Relaxed structures from a DFT study of the CsCl-type NiAl(110) / 3.4 C atoms per nm² / CsCl-type NiAl(110) junction

They can include metastable forms and reference structures, such as a clean host or a free molecule. Learned potentials proposed many of the starting structures, and made any amorphous part.

The stack (49 Al, 2 C and 49 Ni atoms), relaxed in r2SCAN under constraints:
100
Lattice="7.0148 0 0 2.3382 8.267 0 0 0 32" pbc="T T F"
Ni 3.507 0 6.5
Al 5.846 0.827 6.5
Ni 1.169 1.653 6.5
Al 3.507 2.48 6.5
Ni 5.846 3.307 6.5
Al 1.169 4.133 6.5
Ni 3.507 4.96 6.5
Al 5.846 5.787 6.5
Ni 8.184 6.614 6.5
Al 3.507 7.44 6.5
Ni 0 0 8.525
Al 2.338 0.827 8.525
Ni 4.676 1.653 8.525
Al 7.015 2.48 8.525
Ni 2.338 3.307 8.525
Al 4.676 4.133 8.525
Ni 7.015 4.96 8.525
Al 2.338 5.787 8.525
Ni 4.676 6.614 8.525
Al 7.015 7.44 8.525
Ni 1.171 1.66 10.531
Ni 5.855 3.313 10.55
Al 1.172 4.134 10.547
Ni 3.509 4.957 10.538
Al 5.847 5.785 10.542
Ni 8.186 6.622 10.54
Ni 5.849 8.266 10.527
Al 5.85 0.833 10.556
Al 3.512 2.482 10.551
Al 3.505 7.444 10.552
Al 2.349 0.822 12.538
Al 2.335 5.775 12.548
Ni 4.678 1.66 12.594
Al 7.015 2.482 12.577
Ni 2.337 3.308 12.589
Al 4.676 4.136 12.574
Ni 7.014 4.959 12.57
Ni 4.684 6.601 12.556
Al 7.001 7.445 12.565
Ni 9.339 8.257 12.607
Ni 1.25 1.594 14.517
Ni 8.142 6.534 14.512
Ni 3.5 0.039 14.607
Al 5.877 0.862 14.596
Al 3.521 2.516 14.599
Ni 5.815 3.361 14.59
Al 8.154 4.058 14.635
Ni 3.467 4.992 14.596
Al 5.818 5.807 14.614
Al 3.529 7.423 14.569
Al 2.296 0.948 16.64
Ni 4.666 1.665 16.646
Ni 7.098 2.426 16.623
Al 4.737 4.197 16.636
Ni 7.062 4.968 16.61
Al 2.392 5.828 16.608
Al 6.907 7.419 16.607
C 6.392 0.727 16.67
Ni 2.416 3.391 16.654
C 9.12 7.773 17.205
Ni 3.515 0.117 18.645
Al 1.201 4.2 18.63
Al 5.844 5.884 18.613
Ni 8.174 6.712 18.642
Al 5.907 0.976 18.729
Al 3.58 2.58 18.678
Ni 5.91 3.436 18.659
Ni 3.539 5.016 18.688
Al 3.581 7.51 18.663
Ni 1.299 1.785 18.768
Ni 0.066 0.117 20.69
Al 2.401 0.932 20.711
Ni 4.727 1.75 20.702
Al 7.075 2.607 20.699
Ni 2.407 3.433 20.693
Al 4.75 4.235 20.687
Ni 7.073 5.093 20.667
Al 2.381 5.899 20.68
Ni 4.721 6.702 20.684
Al 7.058 7.547 20.68
Ni 3.567 0.115 22.707
Al 5.906 0.942 22.707
Ni 1.229 1.768 22.707
Al 3.567 2.595 22.707
Ni 5.906 3.422 22.707
Al 1.229 4.248 22.707
Ni 3.567 5.075 22.707
Al 5.906 5.902 22.707
Ni 8.244 6.728 22.707
Al 3.567 7.555 22.707
Ni 0.06 0.115 24.732
Al 2.398 0.942 24.732
Ni 4.737 1.768 24.732
Al 7.075 2.595 24.732
Ni 2.398 3.422 24.732
Al 4.737 4.248 24.732
Ni 7.075 5.075 24.732
Al 2.398 5.902 24.732
Ni 4.737 6.728 24.732
Al 7.075 7.555 24.732

The stack (48 Al, 2 C and 48 Ni atoms), relaxed in r2SCAN under constraints:
98
Lattice="7.0148 0 0 2.3382 8.267 0 0 0 32" pbc="T T F"
Ni 3.507 0 6.5
Al 5.846 0.827 6.5
Ni 1.169 1.653 6.5
Al 3.507 2.48 6.5
Ni 5.846 3.307 6.5
Al 1.169 4.133 6.5
Ni 3.507 4.96 6.5
Al 5.846 5.787 6.5
Ni 8.184 6.614 6.5
Al 3.507 7.44 6.5
Ni 0 0 8.525
Al 2.338 0.827 8.525
Ni 4.676 1.653 8.525
Al 7.015 2.48 8.525
Ni 2.338 3.307 8.525
Al 4.676 4.133 8.525
Ni 7.015 4.96 8.525
Al 2.338 5.787 8.525
Ni 4.676 6.614 8.525
Al 7.015 7.44 8.525
Al 5.839 0.828 10.549
Ni 1.177 1.655 10.534
Al 3.524 2.472 10.533
Al 8.169 4.136 10.548
Ni 3.52 4.963 10.52
Ni 8.171 6.625 10.53
Al 3.508 7.447 10.532
Ni 3.514 0.004 10.555
Ni 5.844 3.305 10.566
Al 5.854 5.779 10.568
Ni 2.386 3.298 12.46
Al 2.337 5.764 12.506
Ni 4.641 6.675 12.536
Ni 9.303 8.203 12.546
Al 2.303 0.847 12.595
Ni 4.679 1.666 12.598
Al 7.066 2.399 12.584
Al 4.648 4.199 12.579
Al 6.976 7.384 12.583
Ni 7.054 4.822 12.687
Ni 5.837 3.304 14.468
Ni 5.83 8.22 14.539
Al 5.865 0.847 14.61
Al 3.475 2.403 14.597
C 7.266 4.585 14.594
Ni 3.259 4.814 14.567
Ni 5.765 5.759 14.631
Ni 8.201 6.58 14.568
Al 3.521 7.41 14.56
C 1.462 4.565 15.247
Al 2.332 0.927 16.497
Al 6.956 2.525 16.477
Ni 2.305 3.417 16.543
Al 4.774 4.243 16.491
Al 6.96 7.455 16.54
Ni 4.615 6.762 16.612
Ni 9.342 8.257 16.583
Al 2.318 5.873 16.653
Al 5.8 0.922 18.495
Ni 1.144 1.766 18.476
Al 3.522 2.525 18.481
Al 8.154 4.231 18.538
Ni 3.529 4.991 18.533
Al 5.856 5.841 18.523
Ni 3.472 0.043 18.586
Ni 5.846 3.38 18.574
Ni 8.165 6.737 18.598
Al 3.496 7.527 18.595
Ni 4.663 1.733 20.537
Ni 6.975 0.068 20.563
Al 2.31 0.912 20.56
Al 7.015 2.547 20.563
Ni 2.337 3.379 20.557
Al 4.667 4.204 20.573
Ni 7.009 5.034 20.555
Al 2.337 5.853 20.569
Ni 4.669 6.684 20.571
Al 6.991 7.519 20.59
Ni 3.496 0.074 22.585
Al 5.835 0.901 22.585
Ni 1.158 1.728 22.585
Al 3.496 2.554 22.585
Ni 5.835 3.381 22.585
Al 8.173 4.208 22.585
Ni 3.496 5.034 22.585
Al 5.835 5.861 22.585
Ni 8.173 6.688 22.585
Al 3.496 7.514 22.585
Ni 7.004 0.074 24.61
Al 2.327 0.901 24.61
Ni 4.665 1.728 24.61
Al 7.004 2.554 24.61
Ni 2.327 3.381 24.61
Al 4.665 4.208 24.61
Ni 7.004 5.034 24.61
Al 2.327 5.861 24.61
Ni 4.665 6.688 24.61
Al 7.004 7.514 24.61

The stack (48 Al, 2 C and 48 Ni atoms), relaxed in r2SCAN under constraints:
98
Lattice="7.0148 0 0 2.3382 8.267 0 0 0 32" pbc="T T F"
Ni 3.507 0 6.5
Al 5.846 0.827 6.5
Ni 1.169 1.653 6.5
Al 3.507 2.48 6.5
Ni 5.846 3.307 6.5
Al 1.169 4.133 6.5
Ni 3.507 4.96 6.5
Al 5.846 5.787 6.5
Ni 8.184 6.614 6.5
Al 3.507 7.44 6.5
Ni 0 0 8.525
Al 2.338 0.827 8.525
Ni 4.676 1.653 8.525
Al 7.015 2.48 8.525
Ni 2.338 3.307 8.525
Al 4.676 4.133 8.525
Ni 7.015 4.96 8.525
Al 2.338 5.787 8.525
Ni 4.676 6.614 8.525
Al 7.015 7.44 8.525
Al 5.868 0.819 10.523
Ni 3.532 4.954 10.549
Al 5.838 5.792 10.514
Ni 8.171 6.62 10.512
Al 3.507 7.451 10.546
Ni 3.509 0.002 10.563
Ni 1.183 1.648 10.564
Al 3.479 2.491 10.565
Ni 5.818 3.314 10.559
Al 1.178 4.121 10.553
Ni 4.716 1.603 12.443
Ni 6.973 5.014 12.452
Al 2.316 5.812 12.478
Ni 4.659 6.536 12.523
Ni 0.031 0.051 12.6
Al 2.438 0.81 12.64
Al 6.959 2.529 12.573
Al 7.025 7.44 12.604
Ni 2.213 3.331 12.717
Al 4.653 4.023 12.688
Al 5.725 0.957 14.538
Ni 1.132 1.657 14.486
Ni 3.411 5.038 14.535
Al 5.831 5.782 14.518
Ni 8.196 6.378 14.531
Al 3.56 7.46 14.548
Ni 3.557 2.467 14.614
C 1.883 3.404 14.652
C 1.508 4.577 15.272
Al 2.513 0.926 16.401
Al 4.7 4.046 16.399
Ni 0.106 0.121 16.508
Al 7.137 2.586 16.457
Ni 7.099 5.035 16.51
Al 7.085 7.497 16.492
Ni 4.833 1.647 16.644
Al 2.451 5.864 16.631
Ni 4.751 6.577 16.56
Ni 3.584 0.069 18.505
Ni 1.26 1.701 18.517
Al 3.578 2.554 18.502
Ni 5.952 3.367 18.462
Al 1.29 4.171 18.528
Ni 8.274 6.654 18.545
Al 3.606 7.515 18.536
Al 5.95 0.867 18.573
Ni 3.645 5.025 18.56
Al 5.955 5.839 18.551
Al 7.11 2.537 20.545
Ni 4.772 6.668 20.548
Ni 0.101 0.06 20.561
Al 2.44 0.885 20.552
Ni 4.768 1.712 20.573
Ni 2.449 3.364 20.552
Al 4.79 4.179 20.553
Ni 7.116 4.998 20.564
Al 2.436 5.842 20.563
Al 7.106 7.496 20.555
Ni 3.607 0.055 22.577
Al 5.946 0.882 22.577
Ni 1.269 1.708 22.577
Al 3.607 2.535 22.577
Ni 5.946 3.362 22.577
Al 1.269 4.189 22.577
Ni 3.607 5.015 22.577
Al 5.946 5.842 22.577
Ni 8.284 6.669 22.577
Al 3.607 7.495 22.577
Ni 0.1 0.055 24.602
Al 2.438 0.882 24.602
Ni 4.777 1.708 24.602
Al 7.115 2.535 24.602
Ni 2.438 3.362 24.602
Al 4.777 4.189 24.602
Ni 7.115 5.015 24.602
Al 2.438 5.842 24.602
Ni 4.777 6.669 24.602
Al 7.115 7.495 24.602

The stack (50 Al, 2 C and 50 Ni atoms), relaxed in r2SCAN under constraints:
102
Lattice="7.0148 0 0 2.3382 8.267 0 0 0 32" pbc="T T F"
Ni 3.507 0 6.5
Al 5.846 0.827 6.5
Ni 1.169 1.653 6.5
Al 3.507 2.48 6.5
Ni 5.846 3.307 6.5
Al 1.169 4.133 6.5
Ni 3.507 4.96 6.5
Al 5.846 5.787 6.5
Ni 8.184 6.614 6.5
Al 3.507 7.44 6.5
Ni 0 0 8.525
Al 2.338 0.827 8.525
Ni 4.676 1.653 8.525
Al 7.015 2.48 8.525
Ni 2.338 3.307 8.525
Al 4.676 4.133 8.525
Ni 7.015 4.96 8.525
Al 2.338 5.787 8.525
Ni 4.676 6.614 8.525
Al 7.015 7.44 8.525
Ni 1.159 1.656 10.532
Ni 5.85 3.293 10.534
Al 8.17 4.128 10.544
Ni 3.5 4.939 10.529
Al 5.844 5.768 10.549
Ni 8.181 6.619 10.535
Al 3.493 7.432 10.547
Al 5.83 0.817 10.561
Al 3.504 2.455 10.55
Ni 5.827 8.243 10.559
Al 4.68 4.068 12.538
Al 2.297 5.766 12.541
Al 2.282 0.802 12.562
Ni 4.631 1.593 12.637
Al 6.983 2.438 12.589
Ni 2.299 3.275 12.56
Ni 7.01 4.919 12.616
Ni 4.64 6.551 12.572
Al 6.999 7.392 12.571
Ni 9.317 8.236 12.608
Ni 3.518 4.933 14.448
Ni 3.489 0.002 14.547
Al 5.824 0.8 14.626
Ni 1.102 1.593 14.607
Al 3.453 2.446 14.583
Ni 5.826 3.273 14.624
Al 1.153 4.071 14.603
Al 5.835 5.742 14.576
Ni 8.164 6.564 14.621
Al 3.468 7.391 14.57
C 5.085 7.211 15.941
C 2.903 4.003 15.958
Ni 1.609 0.2 16.771
Ni 6.481 1.687 16.84
Ni 4.35 3.129 16.809
Ni 1.661 5.13 16.827
Ni 6.6 6.513 16.829
Al 4.097 0.742 16.864
Al 1.786 2.546 16.877
Al 6.496 4.114 16.878
Al 4.08 5.697 16.869
Al 8.782 7.512 16.872
Ni 5.264 0.003 18.878
Al 0.602 0.83 18.893
Ni 2.958 1.649 18.851
Al 5.314 2.463 18.909
Ni 7.647 3.308 18.893
Al 2.958 4.122 18.877
Ni 5.269 4.953 18.865
Al 7.62 5.792 18.921
Ni 2.96 6.591 18.857
Al 5.273 7.433 18.854
Al 4.103 0.806 20.904
Ni 6.449 1.627 20.917
Al 1.774 2.452 20.907
Ni 4.11 3.286 20.903
Al 6.448 4.114 20.909
Ni 1.773 4.933 20.91
Al 4.106 5.766 20.902
Ni 6.431 6.593 20.918
Al 8.78 7.417 20.901
Ni 4.104 8.238 20.898
Al 0.595 0.797 22.926
Ni 2.933 1.624 22.926
Al 5.272 2.451 22.926
Ni 7.61 3.278 22.926
Al 2.933 4.104 22.926
Ni 5.272 4.931 22.926
Al 7.61 5.758 22.926
Ni 2.933 6.584 22.926
Al 5.272 7.411 22.926
Ni 7.61 8.238 22.926
Al 4.102 0.797 24.951
Ni 6.441 1.624 24.951
Al 1.764 2.451 24.951
Ni 4.102 3.278 24.951
Al 6.441 4.104 24.951
Ni 1.764 4.931 24.951
Al 4.102 5.758 24.951
Ni 6.441 6.584 24.951
Al 8.779 7.411 24.951
Ni 4.102 8.238 24.951

One of the parted halves (29 Al, 2 C and 30 Ni atoms), relaxed in r2SCAN with the first 20 atoms held:
61
Lattice="7.0148 0 0 2.3382 8.267 0 0 0 32" pbc="T T F"
Ni 3.507 0 6.5
Al 5.846 0.827 6.5
Ni 1.169 1.653 6.5
Al 3.507 2.48 6.5
Ni 5.846 3.307 6.5
Al 1.169 4.133 6.5
Ni 3.507 4.96 6.5
Al 5.846 5.787 6.5
Ni 8.184 6.614 6.5
Al 3.507 7.44 6.5
Ni 0 0 8.525
Al 2.338 0.827 8.525
Ni 4.676 1.653 8.525
Al 7.015 2.48 8.525
Ni 2.338 3.307 8.525
Al 4.676 4.133 8.525
Ni 7.015 4.96 8.525
Al 2.338 5.787 8.525
Ni 4.676 6.614 8.525
Al 7.015 7.44 8.525
Al 5.856 0.817 10.534
Ni 1.176 1.661 10.539
Al 3.5 2.485 10.543
Ni 5.839 3.285 10.533
Al 8.182 4.139 10.547
Ni 3.512 4.976 10.548
Al 5.861 5.778 10.531
Al 3.497 7.453 10.535
Ni 3.514 0.003 10.563
Ni 8.178 6.618 10.57
Ni 4.708 1.649 12.525
Al 4.671 4.13 12.549
Ni 4.674 6.594 12.492
Ni 7.003 0.003 12.584
Al 2.348 0.813 12.586
Al 7.016 2.491 12.564
Ni 2.319 3.313 12.578
Ni 7.019 4.979 12.584
Al 2.331 5.78 12.582
Al 7.002 7.463 12.639
Ni 1.145 1.643 14.548
Al 3.505 2.402 14.497
Ni 5.787 3.324 14.513
Al 5.826 5.841 14.529
Al 3.596 7.424 14.505
Al 5.851 0.836 14.639
Ni 3.481 4.919 14.581
Ni 8.246 6.587 14.642
Al 8.125 4.101 14.664
Ni 2.509 3.148 16.521
Ni 4.664 6.586 16.5
Ni 2.588 8.008 16.545
Al 2.363 0.77 16.6
Ni 4.511 1.772 16.57
Ni 6.971 2.531 16.648
Ni 6.807 5.234 16.584
Al 4.711 4.137 16.66
Al 2.346 5.654 16.725
Al 7.004 7.564 16.657
C 5.996 0.911 16.926
C 8.059 4.039 16.962

One of the parted halves (20 Al and 19 Ni atoms), relaxed in r2SCAN with the first 20 atoms held:
39
Lattice="7.0148 0 0 2.3382 8.267 0 0 0 32" pbc="T T F"
Al 5.815 0.765 22.647
Ni 1.138 1.591 22.647
Al 3.477 2.418 22.647
Ni 5.815 3.245 22.647
Al 8.153 4.072 22.647
Ni 3.477 4.898 22.647
Al 5.815 5.725 22.647
Ni 8.153 6.552 22.647
Al 3.477 7.378 22.647
Ni 5.815 8.205 22.647
Al 2.308 0.765 24.672
Ni 4.646 1.591 24.672
Al 6.984 2.418 24.672
Ni 2.308 3.245 24.672
Al 4.646 4.072 24.672
Ni 6.984 4.898 24.672
Al 2.308 5.725 24.672
Ni 4.646 6.552 24.672
Al 6.984 7.378 24.672
Ni 9.322 8.205 24.672
Al 3.476 7.377 18.519
Al 5.853 0.731 18.584
Al 3.472 2.454 18.581
Al 1.14 4.032 18.581
Al 5.775 5.756 18.583
Ni 1.205 1.535 18.741
Ni 3.407 4.951 18.741
Ni 8.109 6.497 18.712
Ni 5.857 8.257 18.714
Al 6.955 2.432 20.548
Al 4.671 4.054 20.548
Al 6.983 7.376 20.635
Al 2.315 0.75 20.652
Ni 4.643 1.585 20.667
Ni 2.306 3.243 20.67
Ni 6.984 4.901 20.667
Al 2.298 5.736 20.651
Ni 4.643 6.548 20.662
Ni 9.322 8.204 20.662

One of the parted halves (29 Al, 2 C and 29 Ni atoms), relaxed in r2SCAN with the first 20 atoms held:
60
Lattice="7.0148 0 0 2.3382 8.267 0 0 0 32" pbc="T T F"
Ni 3.507 0 6.5
Al 5.846 0.827 6.5
Ni 1.169 1.653 6.5
Al 3.507 2.48 6.5
Ni 5.846 3.307 6.5
Al 1.169 4.133 6.5
Ni 3.507 4.96 6.5
Al 5.846 5.787 6.5
Ni 8.184 6.614 6.5
Al 3.507 7.44 6.5
Ni 0 0 8.525
Al 2.338 0.827 8.525
Ni 4.676 1.653 8.525
Al 7.015 2.48 8.525
Ni 2.338 3.307 8.525
Al 4.676 4.133 8.525
Ni 7.015 4.96 8.525
Al 2.338 5.787 8.525
Ni 4.676 6.614 8.525
Al 7.015 7.44 8.525
Al 5.852 0.823 10.543
Al 3.502 2.482 10.539
Ni 5.837 3.296 10.548
Al 1.17 4.131 10.548
Ni 3.519 4.968 10.537
Al 5.85 5.784 10.534
Ni 8.179 6.618 10.534
Al 3.501 7.449 10.54
Ni 3.501 0.004 10.558
Ni 1.176 1.649 10.552
Ni 4.687 1.677 12.538
Al 2.347 5.783 12.535
Ni 4.659 6.594 12.532
Ni 7.013 0.001 12.593
Al 2.344 0.818 12.631
Al 7.019 2.492 12.567
Ni 2.354 3.278 12.572
Al 4.699 4.126 12.589
Ni 7.014 4.993 12.565
Al 6.984 7.452 12.578
Al 5.723 0.758 14.528
Al 1.209 4.186 14.516
Al 3.517 2.454 14.586
Ni 3.517 4.985 14.561
Al 5.842 5.844 14.571
Ni 8.238 6.6 14.556
Al 3.572 7.456 14.582
Ni 1.08 1.705 14.686
Ni 5.89 3.261 14.694
C 6.644 1.939 16.329
C 7.412 3.071 16.292
Ni 7.01 0.057 16.438
Ni 4.755 1.671 16.529
Ni 2.306 3.278 16.462
Ni 6.988 4.938 16.452
Ni 4.677 6.598 16.547
Al 2.44 0.754 16.615
Al 7.002 7.414 16.626
Al 4.614 4.175 16.699
Al 2.345 5.829 16.658

One of the parted halves (20 Al and 20 Ni atoms), relaxed in r2SCAN with the first 20 atoms held:
40
Lattice="7.0148 0 0 2.3382 8.267 0 0 0 32" pbc="T T F"
Al 5.815 0.765 22.647
Ni 1.138 1.591 22.647
Al 3.477 2.418 22.647
Ni 5.815 3.245 22.647
Al 8.153 4.072 22.647
Ni 3.477 4.898 22.647
Al 5.815 5.725 22.647
Ni 8.153 6.552 22.647
Al 3.477 7.378 22.647
Ni 5.815 8.205 22.647
Al 2.308 0.765 24.672
Ni 4.646 1.591 24.672
Al 6.984 2.418 24.672
Ni 2.308 3.245 24.672
Al 4.646 4.072 24.672
Ni 6.984 4.898 24.672
Al 2.308 5.725 24.672
Ni 4.646 6.552 24.672
Al 6.984 7.378 24.672
Ni 9.322 8.205 24.672
Al 5.814 0.764 18.538
Al 3.476 2.417 18.538
Al 8.153 4.071 18.538
Al 5.815 5.724 18.538
Al 3.476 7.378 18.538
Ni 1.138 1.591 18.718
Ni 5.814 3.244 18.717
Ni 3.476 4.898 18.717
Ni 8.154 6.551 18.717
Ni 5.814 8.204 18.718
Al 2.307 0.764 20.626
Al 6.984 2.418 20.626
Al 4.646 4.071 20.626
Al 2.308 5.725 20.626
Al 6.984 7.378 20.626
Ni 4.645 1.591 20.656
Ni 2.307 3.244 20.656
Ni 6.984 4.898 20.656
Ni 4.646 6.551 20.656
Ni 9.322 8.205 20.656

One of the parted halves (25 Al and 24 Ni atoms), relaxed in r2SCAN with the first 20 atoms held:
49
Lattice="7.0148 0 0 2.3382 8.267 0 0 0 32" pbc="T T F"
Ni 3.507 0 6.5
Al 5.846 0.827 6.5
Ni 1.169 1.653 6.5
Al 3.507 2.48 6.5
Ni 5.846 3.307 6.5
Al 1.169 4.133 6.5
Ni 3.507 4.96 6.5
Al 5.846 5.787 6.5
Ni 8.184 6.614 6.5
Al 3.507 7.44 6.5
Ni 0 0 8.525
Al 2.338 0.827 8.525
Ni 4.676 1.653 8.525
Al 7.015 2.48 8.525
Ni 2.338 3.307 8.525
Al 4.676 4.133 8.525
Ni 7.015 4.96 8.525
Al 2.338 5.787 8.525
Ni 4.676 6.614 8.525
Al 7.015 7.44 8.525
Al 5.845 0.829 10.534
Al 3.504 2.478 10.537
Ni 5.844 3.31 10.53
Al 1.17 4.134 10.529
Ni 3.51 4.959 10.529
Al 5.849 5.79 10.537
Al 3.508 7.44 10.534
Ni 3.507 0.001 10.604
Ni 1.181 1.638 10.557
Ni 8.172 6.63 10.557
Ni 0 0.002 12.524
Ni 4.677 1.658 12.532
Al 7.005 2.495 12.539
Ni 2.336 3.309 12.528
Ni 7.019 4.96 12.529
Al 2.35 5.775 12.539
Ni 4.677 6.611 12.532
Al 4.677 4.135 12.553
Al 2.362 0.815 12.662
Al 6.992 7.454 12.662
Ni 1.092 1.713 14.461
Ni 5.803 3.258 14.484
Ni 3.55 5.011 14.483
Ni 8.262 6.556 14.461
Al 5.848 0.792 14.611
Al 3.469 2.521 14.609
Al 5.885 5.748 14.609
Al 3.506 7.477 14.611
Al 1.17 4.134 14.672

One of the parted halves (24 Al, 2 C and 25 Ni atoms), relaxed in r2SCAN with the first 20 atoms held:
51
Lattice="7.0148 0 0 2.3382 8.267 0 0 0 32" pbc="T T F"
Al 5.815 0.765 22.647
Ni 1.138 1.591 22.647
Al 3.477 2.418 22.647
Ni 5.815 3.245 22.647
Al 8.153 4.072 22.647
Ni 3.477 4.898 22.647
Al 5.815 5.725 22.647
Ni 8.153 6.552 22.647
Al 3.477 7.378 22.647
Ni 5.815 8.205 22.647
Al 2.308 0.765 24.672
Ni 4.646 1.591 24.672
Al 6.984 2.418 24.672
Ni 2.308 3.245 24.672
Al 4.646 4.072 24.672
Ni 6.984 4.898 24.672
Al 2.308 5.725 24.672
Ni 4.646 6.552 24.672
Al 6.984 7.378 24.672
Ni 9.322 8.205 24.672
Al 2.368 0.714 16.478
Al 4.581 4.113 16.479
Al 2.314 5.767 16.53
Al 6.971 7.328 16.533
Ni 4.685 1.604 16.698
Ni 2.259 3.226 16.697
Ni 6.987 4.84 16.702
Ni 4.642 6.546 16.678
Ni 9.318 8.252 16.704
C 6.58 1.857 16.871
C 7.379 2.969 16.867
Ni 1.082 1.629 18.486
Ni 5.866 3.199 18.486
Al 3.473 2.414 18.602
Ni 3.474 4.9 18.623
Al 5.807 5.717 18.602
Ni 8.151 6.547 18.629
Al 3.48 7.378 18.603
Ni 5.811 8.195 18.623
Al 5.774 0.711 18.663
Al 1.174 4.116 18.664
Al 2.285 0.774 20.6
Ni 4.634 1.587 20.636
Al 6.983 2.416 20.619
Ni 2.317 3.245 20.636
Al 4.666 4.058 20.6
Ni 6.985 4.899 20.634
Al 2.318 5.73 20.644
Ni 4.645 6.55 20.631
Al 6.971 7.369 20.643
Ni 9.318 8.201 20.634

One of the parted halves (20 Al and 20 Ni atoms), relaxed in r2SCAN with the first 20 atoms held:
40
Lattice="7.0148 0 0 2.3382 8.267 0 0 0 32" pbc="T T F"
Ni 3.507 0 6.5
Al 5.846 0.827 6.5
Ni 1.169 1.653 6.5
Al 3.507 2.48 6.5
Ni 5.846 3.307 6.5
Al 1.169 4.133 6.5
Ni 3.507 4.96 6.5
Al 5.846 5.787 6.5
Ni 8.184 6.614 6.5
Al 3.507 7.44 6.5
Ni 0 0 8.525
Al 2.338 0.827 8.525
Ni 4.676 1.653 8.525
Al 7.015 2.48 8.525
Ni 2.338 3.307 8.525
Al 4.676 4.133 8.525
Ni 7.015 4.96 8.525
Al 2.338 5.787 8.525
Ni 4.676 6.614 8.525
Al 7.015 7.44 8.525
Ni 3.507 0 10.517
Al 5.845 0.826 10.546
Ni 1.169 1.653 10.516
Al 3.507 2.48 10.547
Ni 5.845 3.307 10.516
Al 1.169 4.133 10.546
Ni 3.507 4.96 10.516
Al 5.846 5.787 10.547
Ni 8.184 6.613 10.516
Al 3.507 7.44 10.546
Ni 0 0 12.455
Ni 4.676 1.653 12.455
Ni 2.338 3.306 12.455
Ni 7.015 4.96 12.455
Ni 4.676 6.613 12.455
Al 2.338 0.826 12.635
Al 7.014 2.48 12.634
Al 4.676 4.133 12.634
Al 2.338 5.786 12.634
Al 7.014 7.44 12.634

One of the parted halves (29 Al, 2 C and 29 Ni atoms), relaxed in r2SCAN with the first 20 atoms held:
60
Lattice="7.0148 0 0 2.3382 8.267 0 0 0 32" pbc="T T F"
Al 5.815 0.765 22.647
Ni 1.138 1.591 22.647
Al 3.477 2.418 22.647
Ni 5.815 3.245 22.647
Al 8.153 4.072 22.647
Ni 3.477 4.898 22.647
Al 5.815 5.725 22.647
Ni 8.153 6.552 22.647
Al 3.477 7.378 22.647
Ni 5.815 8.205 22.647
Al 2.308 0.765 24.672
Ni 4.646 1.591 24.672
Al 6.984 2.418 24.672
Ni 2.308 3.245 24.672
Al 4.646 4.072 24.672
Ni 6.984 4.898 24.672
Al 2.308 5.725 24.672
Ni 4.646 6.552 24.672
Al 6.984 7.378 24.672
Ni 9.322 8.205 24.672
Al 1.197 4.125 14.351
Al 5.805 0.721 14.467
Al 5.87 5.717 14.544
Al 3.488 2.494 14.579
Ni 3.533 5.002 14.647
Al 3.483 7.475 14.552
Ni 8.239 6.525 14.651
Ni 1.058 1.733 14.795
Ni 5.879 3.205 14.771
C 7.26 2.878 16.136
Al 2.428 0.743 16.473
Al 6.993 7.369 16.495
Ni 6.985 0.064 16.634
Ni 4.779 1.622 16.641
Ni 2.17 3.258 16.597
Al 4.581 4.106 16.595
Ni 7.008 4.785 16.588
Al 2.315 5.759 16.597
Ni 4.657 6.565 16.607
C 6.694 1.991 17.116
Ni 1.083 1.603 18.512
Ni 5.851 3.178 18.534
Ni 5.814 8.185 18.542
Al 3.449 2.412 18.589
Ni 3.468 4.901 18.611
Al 5.822 5.698 18.594
Ni 8.14 6.561 18.596
Al 3.477 7.377 18.611
Al 5.784 0.719 18.673
Al 8.167 4.101 18.658
Al 2.301 0.762 20.598
Ni 4.635 1.587 20.637
Al 6.987 2.413 20.629
Ni 2.318 3.239 20.643
Al 4.653 4.061 20.611
Ni 6.976 4.894 20.644
Al 2.306 5.727 20.634
Ni 4.644 6.546 20.624
Al 6.965 7.368 20.627
Ni 9.32 8.2 20.652
